Relaxed structures from a DFT study of Ti on Si's site at the Si core of the Frank partial of vacancy type in SiC (P63mc)

They can include metastable forms and reference structures, such as a clean host or a free molecule. Learned potentials proposed many of the starting structures, and made any amorphous part.

The defect in the dipole's cell (C360Si359Ti, charge +2), relaxed in r2SCAN:
720
Lattice="15.9459 -19.0004 0.0069 16.0182 19.0004 0.1043 0 0 12.3107" pbc="T T T"
Si 21.261 -10.884 0.048
C 15.929 -9.078 0.036
Si 14.172 -8.369 0.03
Si 10.657 -5.57 0.023
C 21.249 -8.992 0.055
Si 19.467 -8.438 0.051
Si 24.794 -8.04 0.069
C 14.19 -6.492 0.052
C 19.475 -6.55 0.069
Si 15.974 -5.933 0.066
Si 21.226 -5.874 0.075
C 16.024 -4.062 0.096
C 21.24 -4.008 0.09
C 10.706 -3.707 0.068
Si 17.784 -3.442 0.098
Si 12.544 -3.336 0.098
Si 22.97 -3.343 0.097
C 17.866 -1.566 0.128
C 23.084 -1.471 0.125
Si 16.122 -0.936 0.142
Si 21.302 -0.937 0.122
C 21.235 0.902 0.11
Si 19.503 1.555 0.125
C 8.986 2.865 0.122
C 24.678 3.142 0.111
C 19.483 3.423 0.117
Si 21.233 3.998 0.101
Si 16.023 4.058 0.137
C 10.684 5.605 0.116
Si 7.115 5.746 0.071
C 16.005 5.931 0.115
C 21.269 5.852 0.091
Si 12.452 6.374 0.116
Si 17.762 6.574 0.106
C 7.123 7.656 0.07
C 12.463 8.254 0.099
C 17.764 8.464 0.091
Si 10.654 8.68 0.091
Si 15.987 9.077 0.093
C 10.658 10.566 0.074
C 12.688 -1.511 0.175
Si 10.977 -0.869 0.229
C 16.124 0.93 0.169
Si 14.384 1.55 0.194
C 14.289 3.41 0.153
Si 10.729 3.745 0.152
C 11.041 0.919 0.287
Si 24.296 1.377 0.308
Si 9.221 1.024 0.397
Si 6.357 0.232 1.23
C 7.996 -3.316 1.413
Si 4.46 -2.304 1.432
C 4.493 -0.356 1.36
C 16.782 -16.754 1.49
C 18.614 -14.2 1.531
C 13.227 -14.044 1.522
Si 15.031 -13.488 1.53
C 9.725 -11.096 1.534
Si 13.279 -10.826 1.547
C 7.941 -8.383 1.512
Si 11.509 -8.147 1.548
C 6.162 -5.671 1.487
Si 7.967 -5.221 1.471
C 2.629 -2.901 1.463
Si 0.808 0.324 1.453
C 25.345 0.409 1.532
C 6.347 2.286 1.486
Si 2.668 2.879 1.483
Si 20.405 -13.518 1.555
C 15.034 -11.574 1.554
C 20.397 -11.587 1.579
Si 18.604 -10.998 1.568
C 18.593 -9.098 1.585
C 13.259 -8.936 1.563
C 23.922 -8.744 1.608
Si 16.824 -8.46 1.581
Si 22.114 -8.309 1.601
C 16.839 -6.57 1.602
C 22.115 -6.438 1.612
C 11.514 -6.266 1.562
Si 18.603 -5.941 1.61
Si 13.334 -5.833 1.593
Si 23.864 -5.726 1.616
C 18.641 -4.065 1.632
C 13.393 -3.985 1.633
C 23.849 -3.904 1.62
Si 15.175 -3.42 1.64
Si 20.386 -3.409 1.636
Si 9.814 -3.01 1.61
Si 25.502 -2.995 1.614
C 29.124 -2.951 1.605
Si 24.218 -1.142 1.601
C 30.914 -0.311 1.581
Si 27.269 0.523 1.573
Si 22.159 1.545 1.583
C 27.37 2.513 1.606
Si 29.201 3.029 1.609
Si 8.036 3.308 1.635
C 22.072 3.383 1.645
Si 23.846 3.844 1.623
C 8.025 5.219 1.622
C 23.921 5.668 1.636
C 18.637 5.932 1.646
Si 25.743 6.015 1.624
Si 9.772 6.096 1.647
Si 20.408 6.512 1.636
C 9.793 7.982 1.632
Si 7.978 8.373 1.611
C 15.119 8.423 1.634
C 20.414 8.392 1.625
Si 23.987 8.732 1.624
Si 13.324 8.938 1.634
Si 18.65 9.079 1.627
C 13.315 10.841 1.618
C 18.639 10.977 1.614
Si 11.507 11.295 1.611
Si 22.198 11.421 1.611
Si 16.856 11.631 1.614
C 11.493 13.22 1.6
C 16.841 13.554 1.6
Si 13.225 14.07 1.604
Si 18.64 14.174 1.591
Si 14.989 16.746 1.586
C 15.272 -1.555 1.68
C 20.477 -1.542 1.668
Si 13.543 -0.916 1.711
Si 18.718 -0.939 1.67
C 13.566 0.926 1.742
C 18.723 0.929 1.692
Si 16.965 1.564 1.7
C 11.676 3.321 1.701
C 16.895 3.439 1.675
Si 13.404 3.99 1.687
Si 18.635 4.059 1.661
C 13.367 5.841 1.658
Si 15.118 6.537 1.651
C 9.946 -1.179 1.797
Si 11.825 1.507 1.8
C 8.762 -0.069 2.046
C 7.281 -0.56 2.616
Si 7.18 -2.508 2.908
Si 3.572 0.307 2.934
C 14.047 -16.693 3.038
Si 15.883 -16.095 3.037
C 8.829 -5.948 3.028
Si 5.311 -4.944 3.019
C 5.345 -3.001 2.98
C 1.723 -0.325 2.981
C 3.585 2.238 3.013
Si 5.405 2.909 3.035
C 15.911 -14.174 3.063
Si 17.713 -13.555 3.074
Si 12.378 -13.306 3.065
C 17.712 -11.638 3.101
C 12.37 -11.396 3.083
Si 15.939 -10.97 3.096
Si 21.26 -10.887 3.127
Si 10.63 -10.565 3.075
C 15.93 -9.076 3.114
C 21.248 -8.997 3.134
C 10.595 -8.678 3.081
Si 14.173 -8.368 3.107
Si 19.468 -8.437 3.129
Si 8.843 -7.843 3.051
C 14.191 -6.491 3.129
C 19.478 -6.546 3.147
Si 15.976 -5.932 3.144
Si 10.657 -5.57 3.1
C 10.705 -3.707 3.145
C 26.498 -3.338 3.149
Si 28.176 -2.353 3.139
C 28.106 -0.275 3.118
Si 29.998 0.355 3.123
Si 24.788 1.243 3.086
C 24.646 3.044 3.15
C 5.38 4.872 3.087
Si 7.115 5.746 3.148
C 7.123 7.655 3.147
Si 19.535 11.59 3.15
C 14.148 13.488 3.145
C 19.526 13.508 3.133
Si 15.932 14.183 3.138
C 15.907 16.114 3.125
Si 17.735 16.75 3.107
Si 24.796 -8.048 3.151
C 24.8 -6.174 3.152
Si 21.231 -5.871 3.152
Si 26.522 -5.279 3.152
C 16.026 -4.061 3.173
C 21.255 -3.997 3.165
Si 17.786 -3.44 3.175
Si 12.543 -3.337 3.176
Si 22.995 -3.333 3.156
C 17.866 -1.565 3.202
C 23.177 -1.418 3.153
Si 16.124 -0.937 3.217
Si 21.381 -0.913 3.188
C 16.131 0.928 3.237
C 21.417 0.932 3.226
Si 19.594 1.564 3.22
C 8.985 2.865 3.199
Si 26.573 3.321 3.156
C 14.291 3.41 3.228
C 19.494 3.425 3.203
Si 10.729 3.745 3.229
Si 21.238 4 3.198
Si 16.026 4.058 3.212
C 26.577 5.229 3.162
C 10.684 5.605 3.193
C 16.006 5.93 3.191
C 21.271 5.856 3.18
Si 12.452 6.373 3.193
Si 23.062 6.35 3.169
Si 17.763 6.574 3.183
C 23.07 8.215 3.165
C 12.464 8.252 3.176
C 17.764 8.464 3.168
Si 10.656 8.678 3.169
Si 21.314 8.966 3.162
Si 15.987 9.077 3.17
C 10.661 10.563 3.152
C 21.3 10.852 3.151
C 15.972 10.98 3.156
Si 14.174 11.545 3.155
C 12.686 -1.512 3.251
Si 10.975 -0.869 3.306
Si 14.389 1.55 3.266
C 11.04 0.919 3.364
Si 9.22 1.024 3.474
Si 6.357 0.232 4.309
C 4.493 -0.356 4.438
Si 7.967 -5.221 4.549
C 7.996 -3.316 4.491
C 2.629 -2.901 4.541
Si 4.459 -2.304 4.51
Si 0.801 0.324 4.533
C 16.783 -16.753 4.57
C 18.615 -14.2 4.609
C 13.229 -14.041 4.6
Si 15.032 -13.487 4.606
Si 20.405 -13.518 4.633
C 15.036 -11.572 4.63
C 9.724 -11.099 4.61
Si 18.604 -10.997 4.646
Si 13.28 -10.825 4.626
C 13.259 -8.935 4.638
C 7.942 -8.38 4.59
Si 11.509 -8.146 4.625
C 11.515 -6.266 4.64
C 6.162 -5.671 4.564
C 25.348 0.421 4.619
C 6.347 2.286 4.564
Si 2.668 2.879 4.562
C 20.397 -11.588 4.658
C 18.594 -9.097 4.662
C 23.921 -8.749 4.687
Si 16.825 -8.459 4.659
Si 22.114 -8.31 4.678
C 16.84 -6.568 4.68
C 22.115 -6.438 4.689
Si 18.605 -5.938 4.687
Si 13.334 -5.833 4.67
Si 23.863 -5.722 4.69
C 18.645 -4.061 4.707
C 13.393 -3.984 4.71
C 23.847 -3.894 4.693
Si 15.174 -3.42 4.716
Si 20.393 -3.402 4.705
Si 9.814 -3.01 4.688
Si 25.505 -2.994 4.692
C 29.115 -2.938 4.681
C 20.5 -1.532 4.72
Si 24.237 -1.13 4.682
Si 18.731 -0.937 4.733
C 30.902 -0.308 4.663
Si 27.264 0.519 4.665
C 18.73 0.93 4.749
C 27.374 2.516 4.688
Si 29.203 3.03 4.688
Si 8.035 3.308 4.713
C 16.893 3.439 4.75
C 22.079 3.364 4.748
Si 23.855 3.806 4.715
Si 18.63 4.06 4.74
C 8.025 5.219 4.7
C 23.925 5.645 4.693
C 13.367 5.841 4.735
C 18.635 5.933 4.722
Si 25.743 6.009 4.71
Si 9.773 6.096 4.725
Si 15.119 6.536 4.728
Si 20.402 6.52 4.714
C 9.793 7.981 4.71
Si 7.978 8.37 4.689
C 15.12 8.422 4.712
C 20.411 8.398 4.702
Si 23.988 8.737 4.701
Si 13.325 8.937 4.712
Si 18.648 9.082 4.704
C 13.316 10.838 4.696
C 18.638 10.978 4.691
Si 11.509 11.292 4.691
Si 22.198 11.422 4.689
Si 16.856 11.632 4.691
C 11.495 13.213 4.685
C 16.84 13.554 4.678
Si 13.221 14.077 4.682
Si 18.639 14.174 4.669
Si 14.982 16.75 4.664
C 15.269 -1.555 4.753
Si 13.542 -0.916 4.786
C 13.566 0.926 4.813
Si 16.969 1.564 4.762
C 11.676 3.322 4.778
Si 13.405 3.99 4.763
C 9.946 -1.179 4.875
Si 11.825 1.507 4.875
Si 22.189 1.524 4.888
C 8.762 -0.069 5.123
C 7.281 -0.56 5.694
Si 7.18 -2.509 5.986
Si 3.571 0.306 6.012
Si 24.468 1.276 6.046
C 14.041 -16.694 6.119
Si 15.879 -16.096 6.116
C 15.909 -14.174 6.141
Si 12.379 -13.295 6.143
Si 8.843 -7.843 6.129
C 8.829 -5.947 6.106
Si 5.312 -4.944 6.096
C 5.345 -3.002 6.058
C 1.722 -0.326 6.058
C 3.585 2.238 6.092
Si 5.404 2.909 6.113
Si 17.712 -13.556 6.152
C 17.712 -11.638 6.178
C 12.377 -11.387 6.161
Si 15.938 -10.971 6.174
Si 21.26 -10.887 6.205
Si 10.633 -10.564 6.152
C 15.93 -9.077 6.191
C 21.248 -8.997 6.212
C 10.595 -8.677 6.158
Si 14.173 -8.369 6.184
Si 19.468 -8.437 6.207
Si 24.796 -8.048 6.228
C 14.19 -6.491 6.206
C 19.476 -6.547 6.224
C 24.799 -6.174 6.227
Si 15.975 -5.933 6.221
Si 21.23 -5.871 6.227
Si 10.657 -5.57 6.178
Si 26.52 -5.278 6.231
C 16.025 -4.061 6.249
C 21.249 -3.998 6.24
C 10.706 -3.707 6.223
Si 17.785 -3.44 6.248
Si 22.985 -3.325 6.228
C 26.494 -3.338 6.232
Si 28.166 -2.351 6.22
C 23.152 -1.412 6.221
C 28.076 -0.275 6.216
Si 29.982 0.357 6.208
C 24.694 3.096 6.224
Si 26.543 3.333 6.232
C 5.379 4.872 6.165
C 26.596 5.247 6.239
Si 7.115 5.746 6.227
Si 23.06 6.348 6.234
C 7.123 7.655 6.226
C 23.07 8.214 6.236
C 17.764 8.465 6.246
Si 10.656 8.678 6.247
Si 21.313 8.965 6.239
Si 15.987 9.077 6.247
C 10.661 10.563 6.232
C 21.3 10.851 6.229
C 15.972 10.98 6.233
Si 14.173 11.545 6.231
Si 19.535 11.59 6.227
C 14.148 13.488 6.22
C 19.527 13.508 6.21
Si 15.931 14.183 6.215
C 15.906 16.114 6.201
Si 17.734 16.749 6.184
Si 12.544 -3.336 6.253
C 17.864 -1.564 6.265
C 12.687 -1.511 6.328
Si 16.122 -0.936 6.287
Si 21.344 -0.917 6.273
C 16.127 0.93 6.303
Si 14.386 1.551 6.337
Si 19.518 1.557 6.314
C 8.985 2.865 6.277
C 14.289 3.41 6.305
C 19.477 3.426 6.282
Si 10.729 3.745 6.306
Si 21.221 4.013 6.273
Si 16.023 4.058 6.288
C 10.684 5.605 6.271
C 16.005 5.93 6.268
C 21.264 5.865 6.252
Si 12.452 6.373 6.271
Si 17.762 6.575 6.26
C 12.464 8.252 6.254
Si 10.976 -0.869 6.383
C 11.041 0.919 6.439
C 21.254 0.916 6.358
Si 9.221 1.024 6.551
Si 6.357 0.232 7.386
C 4.494 -0.356 7.515
C 16.779 -16.755 7.649
C 6.162 -5.671 7.642
Si 7.968 -5.221 7.627
C 7.996 -3.316 7.569
C 2.629 -2.902 7.618
Si 4.46 -2.304 7.587
Si 0.801 0.324 7.61
C 6.347 2.286 7.642
Si 2.666 2.879 7.64
C 18.613 -14.201 7.687
C 13.225 -14.043 7.678
Si 15.028 -13.489 7.684
Si 20.404 -13.518 7.712
C 15.035 -11.574 7.708
C 20.397 -11.587 7.737
C 9.725 -11.094 7.687
Si 18.603 -10.998 7.724
Si 13.281 -10.823 7.704
C 18.593 -9.098 7.74
C 13.26 -8.934 7.718
Si 16.823 -8.461 7.737
C 7.94 -8.383 7.668
Si 11.509 -8.146 7.703
C 11.514 -6.266 7.717
Si 13.334 -5.833 7.748
C 30.9 -0.311 7.739
C 25.228 0.457 7.691
Si 27.17 0.548 7.731
Si 18.64 14.173 7.746
Si 14.983 16.746 7.74
C 23.921 -8.744 7.766
Si 22.113 -8.309 7.755
C 16.837 -6.571 7.758
C 22.113 -6.438 7.765
Si 18.6 -5.943 7.765
Si 23.861 -5.722 7.761
C 18.635 -4.069 7.784
C 13.393 -3.984 7.787
C 23.842 -3.9 7.763
Si 15.175 -3.419 7.793
Si 20.378 -3.417 7.78
Si 9.815 -3.01 7.765
Si 25.489 -2.98 7.765
C 29.118 -2.949 7.753
C 15.272 -1.554 7.828
C 20.456 -1.555 7.787
Si 24.199 -1.121 7.756
Si 18.701 -0.94 7.808
C 18.667 0.927 7.837
Si 16.934 1.564 7.846
C 27.355 2.52 7.762
Si 29.186 3.026 7.763
Si 8.036 3.307 7.791
C 16.884 3.44 7.83
C 22.063 3.39 7.806
Si 23.851 3.839 7.752
Si 13.403 3.99 7.841
Si 18.623 4.063 7.819
C 8.025 5.219 7.778
C 23.92 5.669 7.762
C 13.367 5.841 7.813
C 18.633 5.935 7.802
Si 25.745 6.015 7.779
Si 9.773 6.096 7.803
Si 15.118 6.536 7.806
Si 20.403 6.518 7.794
C 9.793 7.982 7.788
Si 7.978 8.373 7.767
C 15.119 8.423 7.789
C 20.413 8.396 7.782
Si 23.988 8.731 7.778
Si 13.324 8.938 7.789
Si 18.649 9.081 7.782
C 13.315 10.841 7.773
C 18.639 10.978 7.769
Si 11.507 11.295 7.771
Si 22.198 11.421 7.766
Si 16.856 11.631 7.769
C 11.492 13.22 7.767
C 16.841 13.554 7.755
Si 13.222 14.071 7.757
Si 13.544 -0.915 7.862
C 13.565 0.927 7.889
Si 22.09 1.548 7.918
C 11.675 3.322 7.855
C 9.948 -1.178 7.952
Si 11.825 1.507 7.951
C 8.763 -0.068 8.201
C 7.283 -0.559 8.772
Si 24.256 1.375 9.013
C 5.346 -3.002 9.135
Si 7.181 -2.508 9.064
C 1.723 -0.326 9.134
Si 3.573 0.306 9.088
C 14.026 -16.702 9.196
Si 15.873 -16.099 9.194
C 15.905 -14.178 9.219
Si 17.71 -13.557 9.23
Si 12.373 -13.299 9.22
C 12.376 -11.389 9.239
Si 10.632 -10.565 9.23
C 10.595 -8.678 9.237
Si 8.842 -7.845 9.207
C 8.829 -5.948 9.183
Si 5.312 -4.945 9.174
C 3.585 2.237 9.169
Si 5.405 2.909 9.191
C 5.379 4.872 9.242
C 17.711 -11.64 9.256
Si 15.937 -10.973 9.252
Si 21.26 -10.884 9.284
C 15.929 -9.079 9.27
C 21.249 -8.992 9.291
Si 14.172 -8.368 9.263
Si 19.466 -8.439 9.285
Si 24.793 -8.04 9.308
C 19.473 -6.551 9.303
C 14.189 -6.491 9.285
C 24.795 -6.159 9.308
Si 15.973 -5.933 9.299
Si 21.225 -5.875 9.305
Si 10.657 -5.57 9.256
Si 26.514 -5.267 9.312
C 16.022 -4.062 9.328
C 21.237 -4.011 9.317
C 10.706 -3.707 9.301
Si 17.782 -3.443 9.328
Si 12.545 -3.336 9.331
Si 22.966 -3.339 9.288
C 26.481 -3.312 9.312
Si 28.177 -2.374 9.29
C 23.075 -1.47 9.258
Si 21.291 -0.938 9.323
C 28.076 -0.32 9.271
Si 29.984 0.353 9.283
C 24.67 3.134 9.27
Si 26.513 3.334 9.292
Si 21.229 4.002 9.348
C 26.589 5.249 9.314
C 10.685 5.605 9.349
Si 7.114 5.746 9.304
C 16.003 5.931 9.347
C 21.267 5.856 9.338
Si 23.064 6.339 9.317
Si 12.452 6.374 9.349
Si 17.76 6.576 9.339
C 7.122 7.656 9.303
C 23.071 8.208 9.317
C 12.463 8.254 9.332
C 17.764 8.466 9.324
Si 10.654 8.68 9.324
Si 21.315 8.964 9.318
Si 15.986 9.077 9.325
C 10.657 10.566 9.309
C 21.301 10.851 9.307
C 15.972 10.98 9.311
Si 14.174 11.544 9.309
Si 19.535 11.589 9.305
C 14.15 13.486 9.297
C 19.527 13.508 9.288
Si 15.933 14.181 9.292
C 15.908 16.112 9.277
Si 17.735 16.748 9.26
C 17.858 -1.568 9.35
C 12.69 -1.511 9.406
Si 16.117 -0.936 9.369
C 16.109 0.929 9.39
C 21.197 0.899 9.391
Si 14.375 1.551 9.42
Si 19.477 1.555 9.381
C 8.986 2.865 9.355
C 14.285 3.41 9.384
C 19.477 3.425 9.36
Si 10.73 3.745 9.384
Si 16.018 4.059 9.368
Si 10.978 -0.869 9.461
C 11.043 0.919 9.518
Si 9.222 1.024 9.63
Si 6.358 0.232 10.463
C 7.996 -3.316 10.647
C 4.494 -0.356 10.593
C 16.78 -16.756 10.724
C 7.941 -8.384 10.746
C 6.162 -5.672 10.72
Si 7.968 -5.221 10.704
C 2.63 -2.902 10.696
Si 4.46 -2.304 10.665
Si 0.806 0.322 10.684
C 6.348 2.286 10.72
Si 2.667 2.878 10.717
C 18.613 -14.201 10.764
C 13.217 -14.054 10.755
Si 15.024 -13.496 10.762
Si 20.404 -13.518 10.788
C 15.032 -11.578 10.786
C 20.396 -11.587 10.813
C 9.723 -11.099 10.765
Si 18.602 -10.999 10.802
Si 13.28 -10.824 10.78
C 18.592 -9.099 10.818
C 13.259 -8.934 10.795
C 23.921 -8.744 10.842
Si 16.823 -8.461 10.814
Si 22.118 -8.299 10.833
Si 11.509 -8.146 10.781
C 16.836 -6.572 10.835
C 22.123 -6.419 10.844
C 11.515 -6.266 10.795
Si 18.599 -5.943 10.843
Si 13.334 -5.833 10.826
Si 23.874 -5.684 10.844
C 23.857 -3.825 10.847
Si 9.815 -3.01 10.843
C 29.122 -2.952 10.831
Si 25.508 -2.887 10.844
Si 23.934 -1.045 10.842
C 30.905 -0.316 10.81
Ti 27.016 0.412 10.829
C 23.989 0.781 10.837
C 27.298 2.525 10.844
Si 29.166 3.006 10.841
Si 23.868 3.801 10.846
Si 7.977 8.373 10.844
C 18.639 10.978 10.847
Si 11.508 11.295 10.846
Si 22.198 11.421 10.844
Si 16.856 11.631 10.847
C 11.494 13.218 10.838
C 16.841 13.553 10.833
Si 13.226 14.068 10.835
Si 18.64 14.173 10.824
Si 14.987 16.742 10.816
C 18.635 -4.069 10.864
C 13.393 -3.984 10.866
Si 15.175 -3.42 10.873
Si 20.38 -3.419 10.862
C 15.273 -1.554 10.912
C 20.463 -1.555 10.881
Si 13.544 -0.915 10.944
Si 18.701 -0.942 10.893
C 18.656 0.924 10.915
Si 22.081 1.471 10.887
Si 16.928 1.563 10.927
Si 8.036 3.307 10.868
C 11.675 3.321 10.935
C 22.093 3.32 10.878
C 16.883 3.44 10.907
Si 13.403 3.99 10.921
Si 18.622 4.064 10.894
C 8.025 5.219 10.855
C 23.92 5.642 10.855
C 13.367 5.842 10.892
C 18.633 5.935 10.879
Si 25.743 6.008 10.857
Si 9.773 6.096 10.88
Si 15.118 6.537 10.885
Si 20.403 6.519 10.87
C 9.792 7.983 10.865
C 15.119 8.423 10.868
C 20.412 8.396 10.859
Si 23.988 8.731 10.856
Si 13.324 8.938 10.867
Si 18.649 9.081 10.86
C 13.316 10.84 10.851
C 9.948 -1.178 11.03
C 13.566 0.927 10.975
Si 11.825 1.507 11.033
C 8.763 -0.069 11.279
C 7.282 -0.559 11.849
Si 7.181 -2.508 12.141
C 5.345 -3.001 12.213
C 1.724 -0.326 12.211
Si 3.573 0.306 12.166
C 3.585 2.237 12.246
C 14.033 -16.702 12.268
Si 15.877 -16.098 12.268
C 15.906 -14.177 12.296
Si 17.711 -13.557 12.307
Si 12.376 -13.298 12.297
C 17.711 -11.639 12.334
C 12.376 -11.389 12.315
Si 15.936 -10.973 12.329
Si 10.632 -10.566 12.306
C 10.595 -8.679 12.314
Si 8.842 -7.845 12.284
C 8.829 -5.948 12.261
Si 5.312 -4.944 12.252
Si 5.405 2.909 12.268
C 5.38 4.872 12.319
Si 17.736 16.749 12.338
C 24.797 -6.16 12.379
Si 26.517 -5.269 12.377
C 26.489 -3.311 12.373
Si 28.19 -2.379 12.376
C 28.126 -0.325 12.362
Si 30.006 0.35 12.351
Si 26.524 3.339 12.395
C 26.591 5.251 12.4
Si 23.064 6.339 12.394
C 23.071 8.207 12.395
Si 21.315 8.963 12.395
C 21.301 10.85 12.385
C 15.973 10.98 12.389
Si 14.174 11.544 12.387
Si 19.535 11.589 12.383
C 14.15 13.486 12.376
C 19.527 13.508 12.366
Si 15.933 14.181 12.37
C 15.909 16.112 12.356
